Relaxed structures from a DFT study of a Si vacancy near the interface of SiO2 on the polar faces of 4H-SiC

They can include metastable forms and reference structures, such as a clean host or a free molecule. Learned potentials proposed many of the starting structures, and made any amorphous part.

A periodic cell (C182H16O126Si239), relaxed in HSE06:
563
Lattice="10.6704 11.089 0 -11.524 11.089 0 -0.8096 0.6209 25.9901" pbc="T T T"
O -1.891 16.779 0.39
C 4.118 4.667 0.529
C 3.67 15.703 0.514
C 1.001 5.295 0.743
C -4.931 6.858 0.708
C -7.912 7.621 0.654
C 3.193 7.63 0.652
C -2.814 9.028 0.707
C 7.547 12.132 0.747
C -6.565 12.736 0.657
C 4.524 12.723 0.671
C 1.908 2.375 0.776
C -1.06 3.04 0.807
C -4.042 3.886 0.79
C -1.892 6.06 0.812
C 6.306 6.96 0.84
C 0.199 8.28 0.814
C 8.188 8.893 0.836
C -5.783 9.818 0.792
C 5.304 9.835 0.795
C -8.779 10.552 0.771
C 2.331 10.55 0.77
C -0.654 11.187 0.769
C 10.413 11.16 0.804
C -3.546 12.13 0.759
C 1.499 13.442 0.778
C -1.445 14.082 0.817
C -4.419 15.023 0.759
C 0.651 16.331 0.761
C -0.272 19.332 0.782
Si 2.783 5.867 1.191
Si 2.395 16.926 1.194
Si -6.204 8.087 1.347
Si -4.055 10.32 1.286
Si 7.026 10.302 1.316
Si -7.871 14.005 1.25
Si 3.231 13.974 1.255
Si -2.705 15.336 1.333
Si 5.337 16.21 1.303
Si -5.71 16.286 1.324
Si 0.627 3.575 1.402
Si -2.338 4.311 1.401
Si -0.205 6.577 1.448
Si -3.228 7.314 1.352
Si 4.929 8.111 1.379
Si 1.915 8.809 1.355
Si -1.101 9.485 1.381
Si -7.054 11.047 1.371
Si 4.043 11.044 1.381
Si -10.067 11.74 1.401
Si 1.053 11.729 1.394
Si -4.899 13.285 1.359
Si 6.189 13.26 1.368
Si 0.242 14.622 1.428
Si -0.562 17.613 1.36
Si 1.464 19.894 1.352
Si -1.598 20.529 1.405
Si -1.865 12.411 1.523
Si 9.209 12.441 1.517
C -4.109 18.857 1.613
C 2.762 5.843 3.137
C 2.341 16.928 3.132
C -3.693 18.463 3.082
C -3.213 7.319 3.235
C -6.21 8.074 3.225
C 4.857 8.084 3.246
C 1.907 8.807 3.242
C -4.056 10.313 3.198
C 7.033 10.343 3.216
C -7.056 11.039 3.245
C -4.919 13.252 3.233
C -7.89 13.992 3.171
C 3.206 13.987 3.176
C -2.758 15.481 3.179
C -5.78 16.207 3.201
C 5.311 16.203 3.202
C -0.678 17.644 3.194
C 1.476 19.893 3.228
C 0.632 3.608 3.276
C -2.35 4.356 3.272
C -0.211 6.571 3.299
C -1.093 9.521 3.262
C 4.037 11.041 3.257
C -10.048 11.755 3.273
C 1.049 11.752 3.27
C -1.911 12.473 3.345
C 9.185 12.477 3.347
C 6.175 13.247 3.25
C 0.212 14.686 3.283
C -1.523 20.604 3.268
Si 2.352 4.13 3.828
Si 4.456 6.356 3.828
Si -4.497 8.571 3.84
Si 6.588 8.585 3.773
Si -6.202 14.49 3.843
Si 1.934 15.212 3.834
Si -4.066 16.744 3.781
Si 4.035 17.433 3.832
Si 1.063 18.158 3.813
Si -1.993 18.881 3.817
Si 0.216 1.896 3.929
Si -0.642 4.843 3.899
Si -3.649 5.594 3.858
Si 1.509 7.073 3.858
Si -1.507 7.802 3.891
Si -7.487 9.308 3.863
Si 3.605 9.311 3.88
Si 0.624 10.021 3.887
Si -2.366 10.746 3.907
Si 8.721 10.752 3.906
Si -5.345 11.523 3.86
Si 5.747 11.527 3.876
Si -8.333 12.272 3.86
Si 2.765 12.268 3.868
Si -0.204 12.974 3.934
Si -3.214 13.737 3.858
Si 7.879 13.721 3.898
Si 4.895 14.479 3.852
Si -1.067 15.932 3.867
Si 0.187 21.112 3.88
C 2.349 4.129 5.737
C -3.651 5.599 5.748
C 4.457 6.349 5.729
C -4.503 8.568 5.736
C 6.581 8.582 5.72
C -5.349 11.512 5.748
C -3.22 13.74 5.741
C -6.205 14.476 5.738
C 4.889 14.475 5.749
C 1.923 15.217 5.735
C -1.078 15.943 5.74
C -4.071 16.708 5.692
C 4.029 17.437 5.729
C 1.053 18.16 5.713
C -1.955 18.891 5.718
C 0.205 1.899 5.8
C -0.649 4.851 5.775
C 1.498 7.076 5.752
C -1.509 7.81 5.772
C -7.489 9.306 5.754
C 3.603 9.313 5.77
C 0.622 10.032 5.779
C -2.372 10.758 5.782
C 8.724 10.758 5.782
C 5.74 11.516 5.764
C -8.336 12.265 5.759
C 2.757 12.267 5.766
C -0.221 12.987 5.799
C 7.873 13.724 5.777
C 0.194 21.119 5.769
Si -2.797 15.471 6.343
Si -5.783 16.213 6.336
Si -0.656 17.674 6.341
Si -3.672 18.435 6.334
Si 0.646 3.63 6.382
Si -2.365 4.362 6.375
Si 2.77 5.848 6.383
Si -0.21 6.58 6.372
Si -3.228 7.329 6.362
Si -6.21 8.071 6.369
Si 4.892 8.078 6.363
Si 1.91 8.801 6.394
Si -1.084 9.533 6.401
Si -4.08 10.281 6.395
Si 7.01 10.276 6.39
Si -7.057 11.03 6.385
Si 4.038 11.031 6.396
Si -10.04 11.758 6.401
Si 1.059 11.758 6.407
Si -1.944 12.492 6.375
Si 9.154 12.484 6.386
Si -4.932 13.236 6.363
Si 6.161 13.23 6.382
Si -7.905 13.986 6.384
Si 3.191 13.984 6.39
Si 0.216 14.722 6.37
Si 5.306 16.204 6.362
Si 2.333 16.938 6.37
Si 1.477 19.886 6.373
Si -1.519 20.615 6.377
C -5.37 5.117 8.242
C -0.209 6.585 8.246
C -3.233 7.336 8.236
C -1.949 12.487 8.246
C -4.938 13.22 8.246
C 0.218 14.724 8.246
C -2.793 15.455 8.224
C -5.79 16.207 8.225
C -0.642 17.677 8.221
C -3.663 18.428 8.217
C 0.648 3.631 8.258
C -2.364 4.361 8.251
C 2.762 5.845 8.279
C -6.209 8.069 8.261
C 4.886 8.07 8.262
C -9.189 8.797 8.265
C 1.907 8.801 8.282
C -1.085 9.539 8.282
C -4.082 10.284 8.284
C 7.014 10.287 8.285
C -7.06 11.024 8.28
C 4.035 11.027 8.29
C -10.042 11.761 8.288
C 1.053 11.763 8.293
C 9.152 12.483 8.257
C 6.155 13.221 8.262
C -7.906 13.978 8.281
C 3.188 13.979 8.285
C 2.331 16.938 8.267
C -1.514 20.622 8.266
Si -1.054 3.107 8.848
Si -1.932 6.118 8.823
Si -1.485 14.202 8.833
Si -4.53 14.953 8.819
Si 6.566 14.951 8.835
Si -2.364 17.212 8.804
Si 1.057 5.348 8.91
Si -4.931 6.836 8.886
Si -7.908 7.57 8.908
Si 3.192 7.57 8.914
Si 0.2 8.304 8.901
Si -2.799 9.049 8.9
Si -5.787 9.788 8.918
Si 5.31 9.787 8.919
Si -8.764 10.524 8.907
Si 2.334 10.526 8.917
Si -11.761 11.265 8.899
Si -0.664 11.272 8.902
Si -3.649 12.012 8.908
Si 7.448 12.009 8.915
Si -6.637 12.744 8.931
Si 4.457 12.745 8.941
Si -9.61 13.492 8.921
Si 1.483 13.495 8.919
Si -7.484 15.702 8.908
Si 3.607 15.703 8.911
Si 0.624 16.442 8.895
Si -5.358 17.927 8.875
Si -0.23 19.392 8.886
Si -3.229 20.139 8.891
C -1.043 3.094 10.707
C -1.934 6.123 10.67
C -1.472 14.186 10.694
C -4.54 14.939 10.67
C 6.556 14.94 10.684
C -2.362 17.213 10.654
C 1.053 5.343 10.818
C -4.931 6.833 10.781
C -7.904 7.57 10.813
C 3.193 7.569 10.819
C 0.194 8.297 10.789
C -2.802 9.048 10.793
C -5.788 9.786 10.822
C 5.309 9.787 10.824
C -8.769 10.525 10.796
C 2.328 10.527 10.803
C -11.765 11.274 10.791
C -0.669 11.278 10.792
C -3.646 12.014 10.817
C 7.451 12.014 10.824
C -9.615 13.499 10.826
C 1.48 13.503 10.822
C -7.484 15.699 10.816
C 3.611 15.702 10.816
C 0.624 16.435 10.804
C -5.358 17.921 10.773
C -0.233 19.385 10.777
C -3.23 20.137 10.787
C -6.643 12.74 10.861
C 4.453 12.743 10.867
Si -2.364 4.356 11.088
Si -2.792 15.447 11.078
Si -1.51 1.425 11.45
Si -5.326 5.096 11.384
Si 2.766 5.844 11.448
Si -0.257 6.562 11.393
Si -3.215 7.301 11.383
Si -9.201 8.8 11.409
Si 1.897 8.801 11.416
Si -1.084 9.546 11.39
Si -4.077 10.283 11.434
Si 7.019 10.283 11.437
Si -10.053 11.765 11.403
Si 1.044 11.768 11.401
Si -1.938 12.519 11.444
Si -4.918 13.257 11.44
Si 6.179 13.256 11.448
Si 0.175 14.715 11.444
Si -5.751 16.184 11.377
Si 2.336 16.935 11.444
Si -0.686 17.652 11.382
Si -3.643 18.39 11.374
Si -1.512 20.632 11.384
Si 0.604 3.621 11.455
Si -6.197 8.063 11.459
Si 4.902 8.062 11.457
Si -7.077 11 11.476
Si 4.022 11.001 11.479
Si -7.922 13.991 11.495
Si 3.173 13.994 11.495
C -2.358 4.338 12.811
C -2.786 15.428 12.801
C -5.281 5.083 13.263
C -0.286 6.531 13.292
C -3.197 7.269 13.277
C -9.221 8.795 13.284
C 1.877 8.797 13.289
C -1.082 9.56 13.258
C -4.079 10.282 13.322
C 7.016 10.282 13.329
C -10.051 11.765 13.262
C 1.048 11.769 13.258
C -5.707 16.17 13.257
C 2.355 16.948 13.348
C -0.714 17.62 13.281
C -3.625 18.358 13.269
C -1.511 20.645 13.253
C -1.517 1.45 13.427
C 0.562 3.623 13.409
C 2.784 5.858 13.353
C -6.18 8.055 13.402
C 4.918 8.055 13.399
C -7.082 10.981 13.402
C 4.018 10.981 13.402
C -1.943 12.543 13.42
C -4.904 13.269 13.371
C 6.193 13.269 13.379
C 0.135 14.717 13.397
C -7.944 14.008 13.461
C 3.153 14.013 13.456
Si -0.905 4.792 13.84
Si -3.46 5.436 13.785
Si -1.502 7.815 13.837
Si -1.332 15.883 13.829
Si -3.887 16.526 13.777
Si -1.93 18.901 13.831
Si -2.743 2.881 13.868
Si -6.545 6.298 13.915
Si 4.555 6.297 13.913
Si 1.42 7.071 13.888
Si -10.484 10.042 13.874
Si 0.617 10.048 13.878
Si -2.369 10.776 13.922
Si 8.727 10.772 13.925
Si -3.17 13.972 13.86
Si 0.991 18.16 13.883
Si 0.22 1.869 13.994
Si 2.244 4.196 14.038
Si -4.434 8.527 13.953
Si 6.663 8.525 13.953
Si -7.546 9.214 14.03
Si 3.554 9.215 14.029
Si -5.357 11.521 13.958
Si 5.738 11.524 13.97
Si -8.37 12.233 13.967
Si 2.732 12.239 13.956
Si -0.204 12.964 13.983
Si -6.177 14.504 13.952
Si 4.92 14.506 13.955
Si 1.815 15.287 14.033
C -2.379 4.406 15.127
C -2.805 15.497 15.118
H 1.259 7.143 15.335
H 0.83 18.227 15.33
O -6.314 6.157 15.545
O 4.795 6.161 15.542
O -1.556 7.944 15.467
O -10.437 10.199 15.519
O 0.668 10.219 15.523
O -1.985 19.024 15.462
O -4.104 8.561 15.584
O 6.993 8.553 15.583
O -7.78 8.938 15.649
O 3.324 8.937 15.647
O -2.363 10.512 15.553
O 8.736 10.501 15.556
O -5.463 11.54 15.574
O 5.619 11.565 15.587
O -8.592 12.104 15.599
O 2.521 12.123 15.585
O -0.003 12.75 15.644
O -6.012 14.718 15.582
O 5.081 14.718 15.586
O 0.41 1.641 15.656
O 1.986 4.485 15.654
O 1.556 15.573 15.651
Si -2.608 9.001 16.118
Si -3.035 20.079 16.118
H -2.397 4.445 16.213
Si -10.017 11.613 16.223
Si 1.098 11.638 16.212
H -2.822 15.537 16.203
Si -6.342 16.002 16.509
Si 4.747 16 16.514
H -0.743 1.734 17.114
Si 2.394 5.135 17.089
O 2.433 6.75 17.084
Si -8.029 8.243 17.109
Si 3.063 8.247 17.106
Si -5.309 11.838 17.139
H -1.139 12.862 17.07
Si 1.963 16.22 17.088
O 2.016 17.834 17.08
Si 5.75 11.856 17.157
O -4.087 12.873 17.323
O 6.978 12.877 17.367
O 3.44 15.65 17.398
O -7.65 15.66 17.393
O -4.841 5.28 17.649
O -2.341 8.937 17.685
O -6.646 12.536 17.745
O -5.261 16.359 17.65
O -2.768 20.008 17.686
O -6.573 8.196 17.797
O 4.512 8.19 17.804
O -5.028 10.404 17.85
O -9.926 11.45 17.828
O 1.224 11.503 17.815
O 4.414 12.562 17.767
O 6.031 10.415 17.854
O -1.515 12.64 17.93
O -1.126 1.511 17.971
O -9.036 9.074 18.069
O 2.064 9.101 18.051
O 1.507 4.591 18.327
O 1.063 15.691 18.325
Si -2.926 13.232 18.386
Si 8.148 13.237 18.42
O -2.387 3.768 18.536
Si -5.518 9.072 18.633
Si 5.559 9.077 18.638
O -2.821 14.851 18.556
O -2.151 6.467 18.705
O -2.589 17.554 18.747
Si -2.703 7.977 18.928
Si 1.476 10.326 18.93
Si -3.151 19.067 18.937
O -4.314 8.075 19.036
Si -9.641 10.288 18.954
O -4.761 19.163 19.026
Si -6.988 13.297 19.137
Si -5.225 5.044 19.246
Si 4.101 13.329 19.169
Si -5.672 16.122 19.24
O -8.552 13.678 19.257
O 2.555 13.766 19.359
O -6.066 14.569 19.407
O 5.059 14.58 19.418
Si -2.407 5.07 19.498
Si -2.857 16.15 19.523
Si 1.881 3.705 19.646
H -6.28 5.938 19.718
O 0.069 10.027 19.655
Si 1.41 14.85 19.679
H -6.724 17.022 19.703
O -0.338 21.044 19.747
O -3.354 12.491 19.76
O 7.72 12.551 19.823
O -6.22 9.565 19.987
O 4.866 9.57 19.995
O -3.886 5.242 20.132
O -8.585 10.647 20.149
O 2.513 10.662 20.149
O -4.341 16.313 20.143
O 0.52 3.015 20.187
O 0.061 14.109 20.187
O -2.029 8.569 20.256
O -6.58 12.254 20.291
O 4.514 12.27 20.306
O -2.512 19.683 20.27
O -1.322 4.852 20.669
Si -7.043 10.761 20.665
Si 4.056 10.775 20.677
O -1.789 15.922 20.713
Si -0.991 9.665 20.818
O 2.456 4.631 20.874
O 1.856 15.852 20.907
Si -1.467 20.75 20.868
Si -0.511 3.6 21.305
O -1.856 10.938 21.32
O 9.244 10.978 21.329
Si -2.871 12.199 21.266
Si 8.241 12.251 21.316
Si -0.984 14.645 21.312
O -2.029 13.506 21.731
O -1.55 2.459 21.753
O 1.093 6.68 21.757
O 0.297 17.689 22.008
O -0.201 8.997 22.066
Si 1.69 5.23 22.178
O -6.602 10.667 22.222
O 4.516 10.678 22.227
O -4.196 11.981 22.188
O -0.822 20.06 22.191
O 6.936 11.998 22.264
Si 1.097 16.303 22.277
O 0.439 4.212 22.49
O -0.07 15.186 22.557
Si 0.258 7.627 22.769
Si -0.415 18.74 22.998
Si -5.49 11.508 23.062
Si 5.643 11.455 23.111
O -1.066 6.795 23.239
O 2.587 5.488 23.503
O 2.071 16.551 23.546
O -1.769 18.101 23.736
O -6.301 12.651 23.836
O 4.838 12.572 23.934
O 1.245 7.905 24.027
O -2.22 4.455 24.13
O 3.725 14.763 24.226
O 0.678 19.039 24.151
O -6.031 5.991 24.308
O -7.172 8.176 24.287
O -4.421 8.244 24.3
O -2.388 10.394 24.35
O 6.17 10.477 24.275
O -4.937 10.644 24.299
O 0.016 11.262 24.345
O -1.765 13.139 24.326
O -7.366 14.8 24.258
O -2.798 15.64 24.305
O -1.324 2.011 24.356
O 4.042 8.207 24.387
O -8.707 10.122 24.356
O 2.409 10.111 24.351
O -11.102 11.229 24.369
O -8.892 12.678 24.392
O 2.224 12.665 24.39
O -6.403 17.096 24.399
O -4.669 19.179 24.416
Si -1.466 5.873 24.497
O -2.827 21.437 24.475
Si 3.263 16.233 24.612
Si -7.808 16.278 24.636
Si -5.782 7.508 24.832
Si -8.65 8.574 24.805
Si 2.51 8.563 24.804
Si -3.78 9.674 24.844
Si -7.433 13.299 24.763
Si 3.68 13.272 24.783
Si -1.96 16.935 24.831
Si -9.597 11.326 24.922
Si 1.521 11.312 24.92
Si -1.451 11.634 24.895
Si 9.631 11.614 24.946
Si 5.417 7.508 24.956
Si 7.327 9.582 24.955
Si -2.279 3.116 25.076
Si -2.725 14.184 25.103
O -0.062 5.667 25.321
O -0.436 16.661 25.347
O -2.516 6.756 25.37
O -4.069 13.222 25.371
O 7.038 13.236 25.359
H 1.01 3.008 25.672
H -4.823 4.492 25.686
H -0.628 8.853 25.71
H -6.62 10.447 25.69
H 4.458 10.477 25.694
H 0.599 14.082 25.676
H -5.262 15.606 25.658
H -1.078 19.991 25.68
